Relaxed surfaces of Mg2CuAlS4 (Pmn21)

Miller indices refer to the conventional cell with roughly a = 7.8 Å, b = 6.7 Å, c = 6.3 Å. A slab's termination, or an adsorbate's site, needn't be the most stable one. Unless it was free, the lattice is the bulk crystal's, which may come from another functional.

A (110) slab (6 Al, 6 Cu, 12 Mg and 24 S atoms), relaxed in r2SCAN:
48
Lattice="6.3291 0 0 0 10.2354 0 0 0 28.6247" pbc="T T F"
S 0.863 2.384 7.144
S 3.866 10.068 7.574
Cu 2.954 1.88 7.768
Mg 6.117 0.469 7.992
S 0.697 5.829 8.347
S 4.118 3.632 8.711
Mg 3.034 5.757 8.714
Al 0.095 3.701 8.752
Al 3.203 9.511 9.615
S 0.941 9.515 9.733
Mg 0.021 7.32 10.143
S 3.903 7.408 10.192
S 0.73 2.931 10.825
Mg 3.192 2.867 10.865
S 4.04 0.63 11.235
Cu 0.03 0.726 11.313
Cu 3.171 6.577 12.271
S 0.857 6.674 12.337
Mg 0.018 4.414 12.641
S 3.889 4.377 12.682
S 0.726 10.168 13.443
Mg 3.184 10.21 13.416
S 4.095 8.009 13.862
Al 0.024 8.058 13.909
Al 3.189 3.636 14.716
S 0.931 3.686 14.763
Mg 0.019 1.485 15.209
S 3.891 1.527 15.182
S 0.724 7.318 15.942
Mg 3.182 7.281 15.983
S 4.022 5.021 16.288
Cu 0.007 5.117 16.354
Cu 3.194 0.734 17.312
S 0.875 0.829 17.39
Mg 0.027 8.828 17.759
S 3.894 8.764 17.8
S 0.738 4.287 18.433
Mg 3.186 4.375 18.482
S 4.106 2.18 18.892
Al 0.038 2.184 19.01
Mg 6.199 5.938 19.911
Al 3.26 7.994 19.873
S 0.954 8.063 19.914
S 3.862 5.866 20.278
Mg 2.952 0.991 20.632
Cu 6.118 9.814 20.857
S 0.702 1.627 21.05
S 4.027 9.311 21.481

A (120) slab (8 Al, 8 Cu, 16 Mg and 32 S atoms), relaxed in r2SCAN:
64
Lattice="6.3291 0 0 0 16.8645 0 0 0 27.5531" pbc="T T F"
S 3.855 0.689 7.069
S 0.87 3.261 7.415
Mg 6.107 1.176 7.605
Cu 2.957 2.58 7.858
S 3.815 14.103 8.581
Al 3.236 16.251 8.77
S 0.956 16.38 8.892
Al 0.103 4.023 9.343
S 4.13 3.987 9.267
Mg 6.025 14.407 9.278
S 0.707 6.172 9.637
Mg 3.047 6.002 9.937
S 3.81 10.542 10.126
Cu 3.303 12.806 10.426
S 4.057 0.289 10.743
S 0.94 12.942 10.725
Cu 0.047 0.389 10.851
Mg 5.997 10.925 10.876
Mg 3.216 2.546 11.034
S 0.75 2.646 11.076
Mg 0.023 7.074 11.785
S 3.902 7.201 11.813
Al 3.184 9.386 11.906
S 0.93 9.302 12.083
S 4.167 13.698 12.466
Al 0.093 13.8 12.644
Mg 3.24 15.932 12.663
S 0.775 15.952 12.732
Mg 0.061 3.544 13.24
S 3.921 3.518 13.211
Cu 3.178 5.754 13.537
S 0.864 5.795 13.685
S 4.028 10.18 13.868
Cu 0.014 10.221 14.016
Mg 3.225 12.431 14.313
S 0.756 12.457 14.342
S 3.94 0.023 14.821
Mg 0.076 0.043 14.89
Al 3.257 2.174 14.909
S 1.002 2.277 15.087
S 4.094 6.673 15.47
Al 0.019 6.588 15.647
S 0.737 8.773 15.74
Mg 3.188 8.901 15.768
S 3.915 13.329 16.477
Mg 0.051 13.429 16.519
Mg 2.833 5.05 16.677
Cu 3.212 15.586 16.702
S 4.105 3.033 16.829
S 0.893 15.685 16.81
Cu 0.138 3.169 17.127
S 0.646 5.433 17.427
Mg 6.212 9.973 17.616
S 3.872 9.803 17.916
Al 3.268 11.952 18.211
Mg 2.86 1.568 18.275
S 0.965 11.987 18.286
S 4.121 16.459 18.661
Al 0.072 16.588 18.783
S 0.651 1.871 18.972
Cu 6.121 13.395 19.695
Mg 2.942 14.799 19.948
S 4.035 12.714 20.138
S 0.691 15.286 20.484

A (100) slab (4 Al, 4 Cu, 8 Mg and 16 S atoms), relaxed in r2SCAN with the first 16 atoms held:
32
Lattice="6.3291 0 0 0 6.6992 0 0 0 27.9031" pbc="T T F"
S 4.007 0.966 11.029
Cu 6.324 1.086 11.029
S 0.911 5.64 11.029
Al 3.169 5.572 11.029
S 3.869 4.532 12.923
S 0.704 2.167 13.005
Mg 3.16 2.182 12.955
Mg 6.325 4.518 12.972
Al 0.005 1.128 14.898
S 4.075 1.059 14.898
Cu 3.159 5.613 14.898
S 0.842 5.733 14.898
S 0.704 2.167 16.792
Mg 3.16 2.182 16.842
Mg 6.325 4.518 16.824
S 3.869 4.532 16.874
S 4.104 1.198 6.992
S 0.887 5.744 7.085
Al 6.128 0.821 7.662
Cu 3.032 6.056 7.712
Mg 3.224 2.165 9.019
Mg 0.058 4.538 9.009
S 0.757 2.204 9.117
S 3.917 4.534 9.166
S 4.002 0.961 18.792
S 0.876 5.637 18.801
Al 3.146 5.561 18.778
Cu 0.053 1.212 18.861
Mg 6.162 4.089 20.34
Mg 2.852 2.324 20.416
S 3.822 4.525 20.656
S 0.611 1.979 20.947

A (010) slab (4 Al, 4 Cu, 8 Mg and 16 S atoms), relaxed in r2SCAN:
32
Lattice="6.3291 0 0 0 7.7384 0 0 0 25.3826" pbc="T T F"
S 3.788 1.894 7.006
S 3.788 5.844 7.006
Mg 5.998 1.953 7.752
Mg 5.998 5.785 7.752
Al 3.212 0 8.045
Cu 3.295 3.869 8.14
S 0.935 0 8.252
S 0.929 3.869 8.457
S 4.043 0 10.216
Cu 0.027 0 10.397
S 4.165 3.869 10.37
Al 0.09 3.869 10.56
Mg 3.237 1.916 11.467
Mg 3.237 5.822 11.467
S 0.772 1.952 11.552
S 0.772 5.786 11.552
S 3.936 1.917 13.831
S 3.936 5.821 13.831
Mg 0.072 1.953 13.916
Mg 0.072 5.786 13.916
Al 3.255 0 14.822
S 1.001 0 15.013
Cu 3.192 3.869 14.986
S 0.878 3.869 15.167
S 4.093 0 16.925
S 4.099 3.869 17.131
Cu 0.131 0 17.243
Al 0.047 3.869 17.337
Mg 2.834 1.916 17.631
Mg 2.834 5.823 17.631
S 0.623 1.975 18.377
S 0.623 5.764 18.377
